Relaxed structures: amorphous SiO2/HfO2 with an oxide layer of 75% Be and 25% Zr

Each slab has the added oxide between SiO2 below and HfO2 above. Learned potentials melted, quenched and relaxed it. DFT then relaxed only its middle, for up to 12 steps.

A slab (Be6Hf24O106Si24Zr2), relaxed in r2SCAN:
162
Lattice="10.5 0 0 0 10.5 0 0 0 28" pbc="T T F"
O 10.183 8.895 5.155
O 0.717 1.18 5.378
O 9.416 6.224 5.426
O 10.373 3.712 5.503
O 7.665 4.291 5.775
Si 0.645 10.102 5.85
O 4.187 0.811 5.872
O 5.076 3.48 5.918
Si 9.2 7.764 5.921
O 7.568 8.087 5.974
O 2.205 9.547 6.005
O 2.51 2.918 6.054
Si 9.216 4.729 6.079
Si 0.905 2.618 6.18
O 4.89 8.663 6.328
Si 3.995 2.358 6.447
Si 6.223 4.49 6.523
O 5.842 6.102 6.485
Si 3.746 9.859 6.546
Si 6.169 7.696 6.783
O 10.27 10.38 7.183
O 9.73 7.758 7.455
O 9.373 4.705 7.71
O 0.59 2.769 7.8
O 4.166 2.169 8.067
O 6.368 3.982 8.051
Si 9.988 9.17 8.197
O 3.679 10.112 8.166
O 6.127 0.39 8.348
O 6.428 7.874 8.407
O 8.091 1.839 8.631
O 3.56 4.763 8.573
Si 10.389 3.931 8.722
Si 4.596 0.791 8.829
O 0.977 9.071 8.817
O 8.571 9.499 8.874
Be 4.972 4.88 9.008
Si 7.577 0.311 9.09
Si 7.642 3.313 9.18
O 2.197 6.936 9.396
O 1.021 4.673 9.527
O 7.955 5.887 9.534
Si 2.522 5.382 9.618
Si 6.638 6.903 9.681
O 9.21 3.656 9.889
O 5.405 5.96 9.93
Si 1.136 7.976 10.035
O 10.092 7.37 10.109
O 4.422 0.867 10.402
O 6.71 3.178 10.499
O 7.396 0.264 10.682
Si 8.752 6.768 10.727
O 7.419 7.744 10.88
O 2.937 5.085 11.148
O 2.308 2.121 11.425
O 1.464 8.452 11.479
Be 9.47 4.335 11.643
Si 3.526 1.075 11.766
O 9.013 5.831 11.99
Si 6.94 3.085 12.104
Si 7.432 10.494 12.255
Zr 2.115 3.825 12.369
O 3.003 10.274 12.448
O 8.459 3.514 12.514
O 0.211 4.209 12.603
Be 1.8 9.414 12.557
O 7.275 1.58 12.795
O 4.534 1.868 12.766
O 6.168 9.695 12.809
O 8.856 9.942 12.824
O 5.858 3.962 12.872
Be 8.57 2.242 13.654
Si 4.731 3.132 13.781
O 0.807 9.516 13.817
O 3.307 3.873 13.924
Si 9.873 10.265 14.091
O 9.84 1.4 14.152
Hf 9.574 5.084 14.213
O 0.285 6.576 14.341
Si 6.087 9.411 14.422
O 6.51 7.835 14.559
O 8.196 2.971 14.982
O 5.398 2.742 15.143
O 4.647 9.689 15.051
O 7.251 10.323 15.08
O 5.021 5.669 15.277
O 0.129 3.909 15.422
O 7.794 5.646 15.4
Si 6.384 6.5 15.408
Be 6.812 2.487 15.552
Be 9.653 2.471 15.566
Zr 0.756 8.105 15.555
O 9.649 9.539 15.578
O 2.425 8.722 16.566
O 6.846 1.701 16.85
O 2.743 0.994 16.903
O 9.505 1.561 16.857
O 2.388 6.272 16.854
O 10.205 6.953 16.852
Hf 3.982 10.018 16.878
Hf 8.017 0.016 16.957
Hf 4.174 5.188 17.081
O 6.274 6.8 17.068
O 2.823 3.775 17.31
Hf 0.903 4.874 17.277
O 9.419 4.363 17.526
O 6.066 9.775 17.454
O 5.753 4.055 17.705
Hf 7.603 5.019 17.709
O 8.204 8.862 18.222
Hf 2.407 2.059 18.506
Hf 2.5 7.595 18.507
Hf 6.206 2.249 18.628
Hf 6.21 8.133 18.598
O 4.185 8.744 18.571
Hf 9.591 2.494 18.661
O 0.871 3.483 18.702
Hf 9.804 7.712 18.678
O 0.883 8.778 18.747
O 4.184 6.155 18.897
O 7.883 0.969 19.029
O 4.372 1.313 18.988
O 0.856 6.16 19.034
O 0.75 1.075 19.106
O 7.768 3.532 19.066
O 7.865 6.424 19.062
O 2.588 2.185 20.705
O 6.088 2.182 20.706
O 9.594 2.187 20.707
O 2.587 7.434 20.703
O 6.091 7.431 20.701
O 9.599 7.437 20.704
O 2.585 4.907 20.902
O 6.087 4.905 20.898
O 9.588 4.907 20.898
O 2.589 10.157 20.905
O 6.088 10.155 20.899
O 9.59 10.157 20.904
Hf 0.839 0.772 21.191
Hf 4.338 0.771 21.19
Hf 7.838 0.769 21.19
Hf 0.837 6.024 21.188
Hf 4.336 6.019 21.184
Hf 7.837 6.019 21.186
Hf 2.584 3.434 22.29
Hf 6.085 3.433 22.29
Hf 9.588 3.436 22.291
Hf 2.589 8.683 22.29
Hf 6.088 8.681 22.288
Hf 9.591 8.685 22.292
O 0.838 2.143 22.663
O 4.336 2.138 22.663
O 7.834 2.138 22.662
O 0.834 4.585 22.717
O 4.337 4.579 22.712
O 7.836 4.58 22.713
O 0.838 7.391 22.664
O 4.339 7.386 22.657
O 7.839 7.388 22.657
O 0.84 9.833 22.72
O 4.34 9.828 22.715
O 7.837 9.829 22.716

A slab (Be6Hf24O106Si24Zr2), relaxed in r2SCAN:
162
Lattice="10.5 0 0 0 10.5 0 0 0 28" pbc="T T F"
O 1.71 0.561 5.311
O 2.025 3.406 5.438
O 8.828 3.955 5.75
O 2.77 6.049 5.701
O 9.518 6.581 5.691
O 4.935 7.755 5.814
O 2.35 8.626 5.819
O 10.242 9.147 5.785
Si 1.447 2 6.032
O 10.325 1.927 6.155
Si 1.227 9.735 6.154
O 7.623 1.511 6.259
Si 3.375 7.465 6.269
Si 2.111 4.739 6.415
O 7.717 8.217 6.365
Si 8.882 2.516 6.527
Si 9.522 5.212 6.533
Si 9.323 7.994 6.473
Si 6.15 8.318 6.785
O 0.576 4.932 6.913
O 5.924 9.937 6.878
Si 6.875 0.625 7.426
O 2.175 1.933 7.489
O 3.033 4.495 7.71
O 1.116 10.161 7.744
O 8.635 5.38 7.901
O 3.365 7.484 7.894
O 9.944 7.774 7.979
O 8.842 2.826 8.124
O 5.944 7.46 8.165
O 8.086 10.448 8.271
O 5.98 1.523 8.418
Si 1.67 0.915 8.641
Si 8.258 4.146 8.876
Si 4.543 7.228 8.984
O 6.67 3.954 9.099
Si 3.416 4.474 9.248
O 0.514 1.734 9.499
O 4.213 3.117 9.532
Si 5.765 2.662 9.569
O 4.396 5.738 9.561
Si 10.004 7.813 9.565
O 2.647 0.442 9.855
O 9.921 9.39 9.938
Si 8.486 10.185 9.853
O 2.061 4.553 10.067
O 4.339 8.321 10.137
O 9.079 4.43 10.212
O 8.721 7.088 10.25
O 0.876 7.181 10.228
Be 1.205 5.63 10.524
O 8.852 1 10.74
O 7.448 9.263 10.711
Si 10.332 1.6 10.948
O 6.028 2.15 11.049
Si 7.596 7.718 11.243
Be 10.057 4.388 11.291
O 6.156 6.985 11.315
Si 2.499 0.37 11.48
Si 4.727 7.772 11.617
O 0.93 0.864 11.92
O 10.011 2.934 11.934
O 0.594 5.367 11.949
O 2.457 9.361 12.031
O 3.448 6.915 12.143
O 3.583 1.338 12.239
Be 5.139 2.048 12.24
Zr 1.563 7.591 12.266
O 5.144 9.044 12.49
O 8.2 7.49 12.76
O 0.005 8.823 13.08
Si 9.232 3.1 13.424
O 7.734 3.737 13.435
Be 1.034 4.826 13.432
O 6.79 0.377 13.506
O 5.089 2.831 13.645
Be 9.116 8.389 13.683
O 2.022 3.631 13.802
Si 5.742 9.724 13.817
O 9.274 1.593 13.988
O 9.994 4.413 14.027
O 1.288 6.426 14.025
O 6.143 5.923 14.137
Hf 3.212 2.178 14.21
Hf 8.103 5.64 14.154
Hf 0.161 10.493 14.404
Be 7.771 0.962 14.518
O 2.072 0.506 14.655
O 6.373 8.466 14.713
O 8.744 9.683 14.735
O 4.519 10.383 14.652
O 9.35 7.209 14.937
O 4.053 7.633 14.926
Si 0.499 7.155 15.235
Hf 5.953 3.502 15.338
Si 5.437 6.866 15.295
O 1.134 8.671 15.379
Hf 3.159 9.282 15.599
O 7.181 1.907 15.715
O 7.642 4.88 15.935
O 4.169 2.472 16.047
O 4.82 5.442 16.178
O 10.444 0.615 16.313
Hf 7.738 8.793 16.314
O 0.627 6.371 16.608
O 6.529 7.148 16.644
O 6.763 10.196 17.095
O 3.414 7.821 17.336
O 3.357 10.393 17.253
O 6.334 3.501 17.591
O 9.312 8.749 17.617
Hf 6.916 1.532 17.831
Hf 6.872 5.444 17.806
Hf 3.422 5.724 17.78
O 2.847 3.871 17.884
Zr 3.375 2.004 18.022
Hf 10.371 0.076 18.112
Hf 10.406 7.13 18.315
O 1.111 8.92 18.498
O 8.63 6.108 18.642
O 8.665 1.027 18.7
Hf 2.994 9.072 18.735
O 1.656 0.996 18.763
O 5.118 1.234 18.756
O 5.118 5.943 18.783
O 1.719 6.32 18.856
O 3.373 2.387 20.418
O 6.873 2.394 20.423
O 10.367 2.391 20.412
O 3.381 7.635 20.413
O 6.888 7.642 20.417
O 10.372 7.637 20.408
O 3.378 5.108 20.614
O 6.877 5.115 20.62
O 10.377 5.109 20.609
O 3.38 10.36 20.605
O 6.878 10.364 20.612
O 10.374 10.363 20.602
Hf 1.626 0.976 20.891
Hf 5.128 0.979 20.903
Hf 8.626 0.983 20.897
Hf 1.627 6.222 20.895
Hf 5.128 6.226 20.902
Hf 8.63 6.23 20.899
Hf 3.374 3.637 22.005
Hf 6.875 3.644 22.009
Hf 10.373 3.638 22.001
Hf 3.379 8.889 21.996
Hf 6.883 8.892 22.002
Hf 10.378 8.891 21.992
O 1.618 2.341 22.366
O 5.121 2.345 22.379
O 8.626 2.349 22.375
O 1.625 4.785 22.429
O 5.122 4.788 22.434
O 8.627 4.792 22.43
O 1.627 7.594 22.361
O 5.133 7.595 22.372
O 8.637 7.598 22.374
O 1.629 10.036 22.416
O 5.128 10.036 22.426
O 8.631 10.042 22.423

A slab (Be6Hf24O106Si24Zr2), relaxed in r2SCAN:
162
Lattice="10.5 0 0 0 10.5 0 0 0 28" pbc="T T F"
O 8.546 9.016 5.174
O 9.991 1.163 5.371
O 8.214 6.169 5.404
O 1.482 3.083 5.8
O 9.409 3.753 5.817
Si 7.879 7.685 5.938
Si 9.007 10.452 5.926
O 6.736 4.058 6
O 7.59 0.715 6.143
O 2.165 5.665 6.083
O 6.249 7.796 6.093
Si 10.462 2.546 6.16
Si 8.198 4.75 6.247
O 4.088 3.887 6.42
O 3.49 7.952 6.387
Si 2.477 4.132 6.568
O 5.176 10.099 6.609
Si 4.969 8.501 6.831
Si 5.566 3.624 7.048
Si 2.273 7.023 6.981
O 0.841 7.789 7.03
Si 6.334 0.602 7.161
O 9.816 9.944 7.251
O 5.664 2.043 7.361
O 8.616 7.689 7.375
O 10.492 2.224 7.743
Si 10.016 8.405 7.752
O 8.33 4.993 7.864
O 2.137 4.033 8.153
O 5.89 4.426 8.447
O 4.992 8.235 8.42
O 6.987 0.029 8.526
O 2.608 6.528 8.506
Si 1.07 2.936 8.773
Si 7.31 4.896 9.128
O 2.102 1.795 9.263
O 10.236 8.191 9.331
O 3.08 9.876 9.31
Si 4.322 8.9 9.734
O 0.204 3.779 9.876
O 0.435 0.054 9.998
Si 2.027 0.397 10.037
O 7.727 3.685 10.126
O 7.165 6.213 10.076
Si 2.939 6.279 10.06
Si 7.039 10.328 10.141
O 3.979 5.082 10.405
Si 10.044 9.28 10.523
O 5.535 9.716 10.483
O 3.587 7.698 10.589
O 8.418 9.548 10.561
O 1.606 5.818 10.894
O 7.201 1.212 10.956
Si 0.966 4.349 11.2
Si 7.029 2.772 11.27
O 5.41 2.999 11.322
O 2.529 0.404 11.593
O 1.916 3.126 11.558
Si 4.624 4.375 11.719
Si 6.813 6.447 11.663
O 0.299 8.829 11.875
O 6.268 7.843 12.08
O 5.846 5.293 12.219
O 10.493 4.533 12.545
O 7.908 3.18 12.619
O 8.206 6.056 12.568
Be 8.788 4.502 12.922
Be 5.457 8.828 12.944
O 3.628 4.176 12.976
Hf 1.964 9.25 12.95
Zr 2.571 2.012 13.077
O 3.911 8.644 13.19
O 4.317 1.507 13.75
O 8.092 8.542 13.791
O 6.099 10.007 13.768
O 1.657 0.369 13.957
Be 8.138 2.306 13.985
Si 8.418 7.018 13.966
Si 0.365 4.243 14.214
O 9.286 1.299 14.305
O 1.058 2.774 14.337
Be 3.994 4.87 14.33
O 9.976 6.927 14.262
Be 3.501 7.56 14.277
O 9.235 4.234 14.517
O 1.966 7.99 14.524
Si 5.484 0.81 14.579
O 6.9 1.642 14.626
O 4.312 6.346 14.654
Hf 8.098 10.236 14.786
O 1.22 5.204 15.137
O 7.533 6.224 15.097
O 4.658 3.991 15.366
O 10.091 9.582 15.383
Hf 0.487 0.935 15.696
Be 8.591 5.138 15.774
Hf 0.385 7.758 15.816
O 5.155 0.324 16.064
Zr 5.713 5.365 16.146
O 1.947 0.034 16.64
O 7.62 4.171 16.558
O 9.696 5.995 16.662
O 7.667 10.143 16.722
O 2.133 3.362 17.018
O 1.884 6.98 17.049
Hf 1.21 5.071 17.29
O 9.906 1.102 17.357
O 4.921 6.597 17.423
O 9.819 8.415 17.914
Hf 5.896 10.434 17.904
O 5.365 3.922 17.957
O 4.417 9.121 18.194
Hf 7.205 3.506 18.33
Hf 2.832 0.007 18.384
O 4.487 1.346 18.376
Hf 3.389 7.248 18.439
Hf 8.923 10.185 18.376
Hf 3.479 3.18 18.451
Hf 9.186 6.579 18.623
O 7.281 1.502 18.811
O 2.696 5.223 18.791
O 0.045 5.28 18.934
O 2.069 1.764 19.039
O 7.556 5.387 18.961
O 2.036 8.758 19.018
O 7.246 9.081 18.953
O 3.366 0.002 20.584
O 8.618 0.004 20.593
O 3.365 3.506 20.586
O 8.615 3.507 20.593
O 3.367 7.004 20.584
O 8.618 7.003 20.591
O 0.839 0.009 20.784
O 6.091 0.011 20.783
O 0.837 3.509 20.781
O 6.09 3.51 20.784
O 0.84 7.008 20.783
O 6.091 7.01 20.785
Hf 1.953 1.76 21.068
Hf 7.205 1.76 21.076
Hf 1.954 5.259 21.069
Hf 7.205 5.259 21.078
Hf 1.955 8.758 21.069
Hf 7.206 8.76 21.076
Hf 4.618 0.008 22.169
Hf 9.87 0.008 22.176
Hf 4.618 3.508 22.17
Hf 9.87 3.508 22.175
Hf 4.618 7.009 22.171
Hf 9.87 7.008 22.175
O 3.323 1.757 22.539
O 8.575 1.76 22.549
O 3.325 5.26 22.54
O 3.325 8.756 22.542
O 8.577 8.756 22.55
O 0.516 1.76 22.597
O 5.764 1.759 22.597
O 0.518 5.258 22.595
O 5.765 5.258 22.598
O 8.576 5.26 22.551
O 0.517 8.76 22.596
O 5.765 8.761 22.597

A slab (Be6Hf24O106Si24Zr2), relaxed in r2SCAN:
162
Lattice="10.5 0 0 0 10.5 0 0 0 28" pbc="T T F"
O 1.194 2.421 5.203
O 9.444 0.815 5.562
O 3.773 2.955 5.628
O 1.853 4.984 5.585
O 1.628 7.661 5.681
O 5.391 8.342 5.837
Si 2.246 3.444 5.92
O 3.962 6.274 5.907
O 7.312 9.922 5.861
O 5.031 0.62 5.977
Si 0.433 1.247 6.024
O 1.341 10.381 5.981
O 9.752 8.802 6.151
Si 2.404 6.354 6.275
O 6.418 5.698 6.408
Si 0.856 8.887 6.419
Si 8.786 10.09 6.414
Si 4.861 2.137 6.535
O 6.269 3.005 6.547
Si 5.823 9.786 6.45
Si 5.295 6.881 6.55
Si 6.443 4.4 7.4
O 0.125 1.775 7.528
O 2.088 3.343 7.519
O 2.34 6.485 7.905
O 1.108 8.76 8.016
O 8.699 10.322 8.029
O 4.353 1.982 8.086
O 5.719 9.681 8.079
O 5.27 7.155 8.152
O 5.158 4.375 8.395
O 7.704 4.504 8.431
Si 0.986 2.712 8.508
Si 1.553 7.498 8.918
Si 5.941 8.342 9.008
Si 4.394 3.192 9.194
O 0.121 3.906 9.155
O 7.55 8.442 9.254
Si 8.169 9.936 9.487
O 1.677 1.763 9.631
O 0.384 6.628 9.557
O 3.192 3.994 9.944
O 7.114 0.57 10.042
O 2.568 8.111 10
Si 7.672 4.66 10.085
Si 0.067 5.166 10.152
O 5.161 2.427 10.405
O 9.042 5.329 10.559
O 6.504 5.662 10.599
O 5.494 8.065 10.564
O 9.31 9.831 10.582
O 7.595 3.142 10.72
Si 6.594 1.857 10.852
Si 1.877 1.317 11.186
O 2.808 10.466 11.306
Si 2.551 4.138 11.442
O 1.063 4.789 11.356
Si 2.391 8.874 11.417
Si 6.248 6.967 11.556
O 0.425 0.967 11.78
O 0.829 8.853 11.823
Si 10.21 10.02 11.895
O 2.486 2.6 11.994
O 3.337 5.179 12.357
O 7.593 7.474 12.371
O 6.537 1.595 12.47
O 3.133 7.972 12.498
O 5.301 6.666 12.841
O 8 4.968 12.887
Be 8.574 6.331 13.04
Si 3.703 6.585 13.114
O 6.179 9.522 13.235
O 9.451 9.879 13.29
Zr 7.755 3.224 13.586
Be 7.029 8.358 13.61
Si 6.046 0.513 13.738
O 9.608 2.737 13.831
O 9.826 6.777 13.874
O 4.56 0.94 14.145
Be 3.16 0.957 14.48
O 1.727 1.069 14.644
O 3.195 6.506 14.623
O 7.177 0.938 14.816
Hf 9.635 8.682 14.852
O 7.691 8.053 15.014
Hf 0.404 2.379 15.24
O 7.055 3.868 15.209
O 1.427 4.082 15.336
Zr 0.61 6 15.334
O 0.701 7.951 15.761
Be 4.06 6.447 15.916
O 9.544 5.448 16.466
O 9.345 9.873 16.481
O 8.996 2.32 16.628
O 4.963 7.515 16.598
O 3.9 5.143 16.73
Hf 7.622 0.661 16.805
Hf 7.016 7.656 16.971
Hf 7.486 3.944 17.134
O 6.402 2.209 17.233
O 0.936 2.32 17.174
O 6.661 5.733 17.194
O 6.416 9.595 17.164
O 1.425 5.954 17.392
Hf 2.337 3.935 17.502
O 3.246 2.005 17.605
O 3.07 9.955 17.745
Be 2.286 0.73 17.937
O 8.84 7.647 18.108
Be 2.037 7.175 18.242
Hf 10.056 5.833 18.422
Hf 4.674 9.156 18.43
Hf 9.978 2.32 18.529
Hf 4.867 5.814 18.456
Hf 9.956 9.396 18.492
O 8.747 0.571 18.648
Hf 4.909 2.376 18.615
O 8.886 4.098 18.632
O 3.452 7.344 18.712
O 0.896 0.49 18.881
O 0.837 4.065 18.985
O 3.623 4.145 18.976
O 6.138 4.055 18.95
O 6.083 7.561 18.976
O 0.762 7.714 18.97
O 5.541 0.518 19.074
O 4.839 2.316 20.643
O 10.089 2.317 20.642
O 4.838 5.819 20.642
O 10.088 5.819 20.64
O 4.838 9.316 20.641
O 10.088 9.319 20.64
O 2.117 2.31 20.838
O 7.367 2.312 20.838
O 2.117 5.809 20.837
O 7.367 5.809 20.84
O 2.117 9.31 20.837
O 7.366 9.31 20.837
Hf 1.003 0.56 21.126
Hf 6.253 0.56 21.125
Hf 1.004 4.06 21.126
Hf 6.254 4.062 21.127
Hf 1.004 7.56 21.124
Hf 6.254 7.56 21.126
Hf 3.59 2.309 22.228
Hf 8.84 2.311 22.227
Hf 3.589 5.809 22.227
Hf 8.84 5.81 22.226
Hf 3.59 9.309 22.226
Hf 8.84 9.31 22.226
O 4.885 0.562 22.598
O 10.135 0.565 22.599
O 4.884 4.064 22.599
O 10.135 4.066 22.596
O 2.444 7.559 22.65
O 4.885 7.565 22.599
O 10.136 7.565 22.596
O 2.445 0.559 22.652
O 7.695 0.56 22.65
O 2.444 4.059 22.652
O 7.694 4.06 22.654
O 7.695 7.56 22.651

A slab (Be6Hf24O106Si24Zr2), relaxed in r2SCAN:
162
Lattice="10.5 0 0 0 10.5 0 0 0 28" pbc="T T F"
O 4.05 3.231 5.304
O 6.595 4.036 5.377
O 1.349 4.02 5.557
O 7.47 6.649 5.567
O 6.12 1.372 5.714
O 5.039 7.69 5.722
O 3.249 5.728 5.787
Si 5.555 2.891 5.889
O 6.96 9.418 5.924
Si 2.902 4.169 6.037
O 9.084 4.483 5.976
Si 7.578 5.099 6.141
Si 6.583 7.89 6.204
O 8.576 0.774 6.395
Si 0.034 3.964 6.541
Si 7.029 0.372 6.65
Si 3.808 7.034 6.551
O 2.605 8.134 6.661
O 0.008 2.388 6.929
O 0.534 10.145 6.893
Si 9.966 0.881 7.206
O 5.448 2.96 7.495
Si 1.488 8.949 7.547
O 2.979 3.756 7.628
O 0.316 5.029 7.733
O 6.995 5.216 7.676
O 6.71 7.757 7.828
O 4.504 6.445 7.925
O 0.514 7.755 8.103
O 6.599 0.377 8.274
Si 6.077 6.374 8.395
Si 4.164 3.02 8.452
O 2.411 9.719 8.632
O 9.461 0.794 8.735
Si 0.559 6.25 8.744
O 3.743 1.508 8.861
O 2.128 5.978 9.244
O 1.3 1.439 9.331
O 4.887 9.405 9.63
Si 6.048 0.044 9.728
O 4.017 3.986 9.775
O 9.933 6.24 9.864
Si 10.386 1.141 10.03
O 6.252 6.286 9.986
Si 3.292 9.265 9.959
Si 2.699 1.354 10.133
Si 2.769 4.942 10.318
O 5.724 1.533 10.361
O 2.795 7.987 10.774
O 7.16 9.979 10.791
O 3.03 0.014 10.944
O 6.984 3.914 10.874
O 10.47 10.305 10.941
O 1.339 4.433 10.96
O 10.241 2.353 11.12
Be 9.451 6.785 11.134
Si 6.863 5.483 11.232
O 2.484 2.318 11.414
Si 6.305 2.557 11.475
O 3.521 5.471 11.684
Si 1.077 3.07 11.789
O 8.208 6.17 11.893
O 10.076 7.937 11.964
O 7.487 1.726 12.221
Si 7.33 0.118 12.289
Si 10.09 9.535 12.276
O 5.136 2.959 12.486
O 5.958 5.729 12.568
Zr 2.818 7.123 12.59
O 8.676 10 12.901
O 4.12 8.391 13.229
O 5.991 10.336 13.153
O 1.001 3.201 13.377
Be 10.491 7.723 13.546
O 0.637 9.401 13.531
Hf 4.699 4.487 13.614
O 1.178 6.805 13.742
Zr 7.501 6.584 14.02
Si 5.272 9.176 14.016
O 3.283 5.683 14.28
O 9.265 7.431 14.404
O 6.43 8.108 14.366
O 6.207 5.21 14.855
Be 1.063 10.119 14.856
O 2.969 1.768 15.174
Hf 1.237 2.648 15.325
O 4.543 9.816 15.307
O 0.307 0.864 15.38
O 5.173 3.171 15.379
Hf 1.551 5.845 15.525
O 10.417 4.395 15.584
Be 9.201 7.415 15.983
Hf 4.701 1.229 16.085
O 1.831 9.623 16.107
Si 6.107 4.256 16.158
O 7.982 6.248 16.196
O 6.625 0.726 16.339
O 2.346 4.205 16.427
O 10.446 6.738 16.703
O 7.497 3.695 16.803
O 2.436 7.113 16.783
O 8.484 8.476 16.812
Hf 9.288 4.924 17.136
Hf 3.593 8.795 17.062
Hf 0.688 0.312 17.386
O 5.407 7.981 17.381
O 9.229 0.374 17.53
O 0.862 2.32 17.478
O 5.396 4.862 17.47
O 3.939 0.253 17.669
Hf 7.153 7.462 17.926
Be 9.154 9.302 17.929
Hf 7.36 0.714 18.11
O 0.14 8.991 18.335
O 5.555 1.995 18.381
Hf 1.97 3.896 18.403
O 0.294 5.086 18.448
Hf 1.237 7.236 18.517
Hf 6.447 3.778 18.807
O 7.819 5.608 18.798
O 2.686 8.771 18.813
Be 4.233 1.205 18.892
O 8.003 2.439 18.949
O 7.754 9.252 18.903
O 3.074 2.291 19
O 2.687 5.708 18.983
O 4.414 0.462 20.562
O 9.663 0.463 20.556
O 4.412 3.959 20.563
O 9.661 3.96 20.558
O 4.409 7.457 20.557
O 9.659 7.458 20.551
O 1.878 7.46 20.746
O 7.129 7.459 20.745
O 1.884 0.462 20.756
O 7.131 0.458 20.753
O 1.881 3.96 20.757
O 7.131 3.957 20.756
Hf 2.998 2.211 21.047
Hf 8.247 2.208 21.04
Hf 2.995 5.711 21.041
Hf 8.245 5.709 21.035
Hf 2.995 9.209 21.038
Hf 8.245 9.208 21.033
Hf 0.409 0.458 22.143
Hf 5.66 0.456 22.147
Hf 0.406 3.959 22.146
Hf 5.659 3.958 22.148
Hf 0.406 7.459 22.138
Hf 5.658 7.456 22.141
O 4.361 2.212 22.527
O 9.61 2.211 22.518
O 4.36 5.712 22.518
O 9.608 5.714 22.514
O 4.361 9.207 22.513
O 9.61 9.21 22.508
O 1.552 2.21 22.57
O 6.804 2.206 22.567
O 1.551 5.712 22.564
O 6.803 5.71 22.562
O 1.553 9.206 22.563
O 6.805 9.205 22.563

A slab (Be6Hf24O106Si24Zr2), relaxed in r2SCAN:
162
Lattice="10.5 0 0 0 10.5 0 0 0 28" pbc="T T F"
O 5.556 5.339 5.371
O 2.915 6.08 5.398
O 3.831 10.454 5.411
O 4.749 7.971 5.492
O 6.627 9.704 5.515
O 1.243 9.675 5.646
O 7.293 3.114 5.923
Si 4.431 6.442 5.877
O 9.223 9.119 5.913
O 1.045 4.351 6.032
O 0.517 7.113 6.03
Si 5.069 9.499 5.95
Si 2.395 0.167 6.209
O 1.891 1.73 6.264
O 9.864 2.401 6.335
Si 1.555 5.878 6.288
Si 6.113 4.17 6.37
Si 0.204 8.68 6.422
Si 7.862 9.688 6.591
Si 0.844 2.901 6.768
O 4.822 3.277 6.842
Si 8.362 2.306 6.901
O 8.015 0.734 7.08
O 4.457 6.346 7.491
O 5.171 9.845 7.55
O 6.718 4.893 7.709
O 2.683 10.059 7.696
O 7.599 8.615 7.806
O 1.917 5.953 7.869
O 0.293 8.938 8.029
Si 4.509 2.993 8.422
O 8.348 3.036 8.372
O 0.941 3.118 8.382
Si 4.021 10.445 8.531
O 3.85 1.557 8.621
Si 3.371 5.82 8.554
Si 7.117 3.914 8.952
O 3.652 4.265 8.971
O 5.878 2.951 9.282
Si 7.808 8.668 9.45
Si 0.273 8.741 9.602
Si 0.684 3.143 9.944
O 0.434 7.167 9.887
O 9.273 9.207 9.915
O 3.32 6.597 10.005
O 3.943 9.874 10.027
O 7.6 7.167 10.053
O 7.676 4.645 10.232
O 0.971 4.657 10.395
O 6.866 9.655 10.369
O 1.777 2.092 10.5
O 1.379 9.53 10.46
O 9.791 2.724 10.617
Si 0.445 6.034 11.003
Si 7.909 5.972 11.1
Si 2.82 9.697 11.195
O 9.469 5.97 11.637
Si 3.141 6.755 11.626
O 8.422 0.848 11.722
Si 7.439 10.071 11.857
O 3.299 8.341 11.979
Si 1.886 1.862 12.095
Si 9.321 2.141 12.072
O 2.722 0.457 12.226
O 1.579 6.388 12.165
O 4.202 5.798 12.426
O 7.025 5.789 12.464
O 8.392 8.889 12.546
O 2.547 3.211 12.714
O 5.238 3.237 12.683
O 0.349 1.721 12.773
O 8.409 3.145 12.895
Be 3.992 4.117 12.851
O 6.199 10.19 12.868
Be 5.633 6.396 12.957
O 0.464 9.514 13.409
Be 8.001 4.503 13.509
Si 9.414 9.225 13.763
O 5.761 7.4 14.183
Be 2.349 3.304 14.314
O 9.263 5.015 14.358
O 9.043 0.167 14.538
Hf 5.512 2.838 14.525
O 3.857 4.101 14.544
O 6.783 4.633 14.653
Zr 0.388 6.052 14.733
Hf 5.772 9.416 14.665
O 4.934 0.872 14.808
O 9.454 7.913 14.754
Hf 0.774 0.365 14.893
O 1.491 4.487 14.9
O 2.13 1.895 15.019
Be 6.176 6.179 15.234
O 2.245 9.853 15.514
O 7.142 2.458 16.003
O 7.271 9.514 16.052
Zr 8.316 4.358 16.218
O 4.922 5.991 16.231
O 9.715 2.571 16.312
O 7.384 6.402 16.297
Hf 3.453 0.712 16.353
O 4.656 9.465 16.357
O 4.4 2.775 16.502
Hf 3.326 4.807 16.458
O 9.838 6.015 16.474
O 1.923 6.425 16.488
Hf 8.478 0.872 16.56
O 10.103 9.886 16.652
Hf 8.754 7.939 16.766
O 1.586 0.964 17.568
O 1.835 4.164 17.78
O 7.032 4.325 17.822
Hf 5.84 2.623 17.902
Hf 0.505 2.671 17.934
Be 0.35 10.481 17.925
O 7.014 0.845 17.969
Hf 0.645 5.968 17.994
Hf 5.946 6.239 17.967
Hf 5.859 9.529 17.967
O 7.237 8.014 18.168
O 4.479 0.834 18.279
O 4.505 4.552 18.345
O 9.968 7.686 18.339
O 9.683 1.008 18.398
O 9.801 4.377 18.367
O 4.684 7.835 18.445
O 0.454 2.644 20.029
O 5.704 2.644 20.027
O 0.455 6.144 20.031
O 5.705 6.146 20.029
O 0.458 9.639 20.034
O 5.706 9.642 20.03
O 8.427 2.643 20.221
O 3.177 2.652 20.223
O 8.428 6.147 20.225
O 3.176 6.154 20.225
O 3.177 9.649 20.225
O 8.429 9.643 20.225
Hf 4.292 0.9 20.511
Hf 9.543 0.894 20.512
Hf 4.292 4.403 20.511
Hf 9.542 4.395 20.512
Hf 4.295 7.901 20.514
Hf 9.546 7.895 20.517
Hf 6.955 2.643 21.612
Hf 1.707 2.65 21.613
Hf 6.957 6.144 21.614
Hf 1.707 6.151 21.617
Hf 1.71 9.648 21.618
Hf 6.958 9.643 21.614
O 0.411 0.9 21.987
O 2.853 0.901 22.036
O 5.66 0.898 21.986
O 8.102 0.894 22.036
O 0.411 4.4 21.987
O 2.853 4.402 22.037
O 5.661 4.399 21.985
O 8.102 4.392 22.035
O 0.416 7.895 21.992
O 2.859 7.902 22.044
O 5.665 7.896 21.987
O 8.107 7.896 22.042
